Relaxed structures from a DFT study of the aqueous cleavage of the Si-O bond of SiH(OSiH3)2-OSiH3 (a cluster model of hydrogen silsesquioxane) by F⁻; 3 further explicit waters

They can include metastable forms and fragments. Learned potentials proposed many of the starting structures.

The reactants' complex (1 F, 16 H, 6 O and 4 Si atoms, charge -1, singlet), relaxed in B3LYP-D4 in a continuum of water:
27
pbc="F F F"
Si 0.665 2.906 -0.659
O -0.402 1.735 -1.141
Si -1.699 0.87 -0.652
O -1.352 -0.706 -0.746
Si -1.048 -2.247 -0.265
O -2.117 1.298 0.858
Si -1.992 1.136 2.492
F 2.211 -0.947 -0.552
O 1.212 0.318 1.479
O 2.711 -3.468 -0.34
O 1.326 -0.097 -2.831
H 0.309 3.4 0.69
H 0.581 4.021 -1.633
H 2.036 2.355 -0.665
H -2.819 1.166 -1.551
H -0.315 -2.258 1.02
H -2.342 -2.952 -0.091
H -0.259 -2.928 -1.315
H -0.999 2.098 3.02
H -1.591 -0.249 2.838
H -3.322 1.427 3.076
H 0.825 -0.378 2.028
H 1.585 -0.171 0.692
H 1.988 -3.922 -0.796
H 2.494 -2.495 -0.429
H 0.635 0.528 -2.561
H 1.678 -0.439 -1.962

The products' complex (1 F, 16 H, 6 O and 4 Si atoms, charge -1, singlet), relaxed in B3LYP-D4 in a continuum of water:
27
pbc="F F F"
Si -3.029 -0.474 -1.816
O -1.819 -0.628 -0.713
Si -1.573 0.005 0.818
O -0.007 -0.823 0.936
Si 0.66 -1.664 2.172
O 1.507 -0.371 -1.148
Si 0.871 0.2 -2.562
F -3.123 0.845 0.743
O -0.781 1.492 0.919
O 3.533 0.766 0.306
O 1.694 1.982 2.078
H -4.332 -0.937 -1.278
H -2.673 -1.331 -2.973
H -3.169 0.924 -2.295
H -2.083 -0.705 2.02
H 0.517 -0.951 3.469
H 2.104 -1.849 1.883
H 0.032 -3.004 2.319
H 2.032 0.585 -3.4
H 0.009 1.387 -2.345
H 0.086 -0.839 -3.273
H -1.382 2.25 0.892
H 0.894 -0.567 -0.375
H 3.994 0.035 0.745
H 2.861 0.33 -0.271
H 0.824 1.782 1.664
H 2.353 1.56 1.486

An intermediate (1 F, 16 H, 6 O and 4 Si atoms, charge -1, singlet), relaxed in B3LYP-D4 in a continuum of water:
27
pbc="F F F"
Si -2.189 -0.893 -0.536
O -1.192 -0.17 0.552
Si 0.47 -0.008 0.658
O 1.323 -1.298 1.293
Si 1.694 -1.823 2.805
O 0.713 -0.605 -1.004
Si 1.503 -1.922 -1.57
F 0.258 0.661 2.296
O 0.147 1.544 -2.561
O -1.129 3.045 1.888
O -1.522 3.006 -0.9
H -2.218 -0.187 -1.838
H -3.554 -0.854 0.047
H -1.821 -2.313 -0.765
H 1.126 1.27 0.31
H 2.563 -0.86 3.526
H 2.434 -3.1 2.647
H 0.476 -2.08 3.613
H 0.944 -3.197 -1.053
H 1.355 -1.925 -3.05
H 2.956 -1.889 -1.257
H 0.366 0.715 -2.062
H -0.386 1.246 -3.314
H -0.653 2.219 2.105
H -1.238 3.016 0.911
H -1.509 3.908 -1.253
H -0.914 2.494 -1.489

A reactant or product on its own (1 F, 7 H, 2 O and 3 Si atoms, singlet), relaxed in B3LYP-D4 in a continuum of water:
13
pbc="F F F"
F -1.328 1.414 -1.833
Si -0.954 -0.056 -1.276
O -1.417 -0.129 0.266
Si -1.315 0.255 1.872
O 0.642 -0.236 -1.435
Si 2.155 -0.31 -0.768
H -1.683 -1.025 -2.093
H -2.69 0.345 2.409
H -0.561 -0.812 2.567
H -0.617 1.553 2.026
H 2.968 0.796 -1.318
H 2.758 -1.615 -1.121
H 2.042 -0.18 0.705
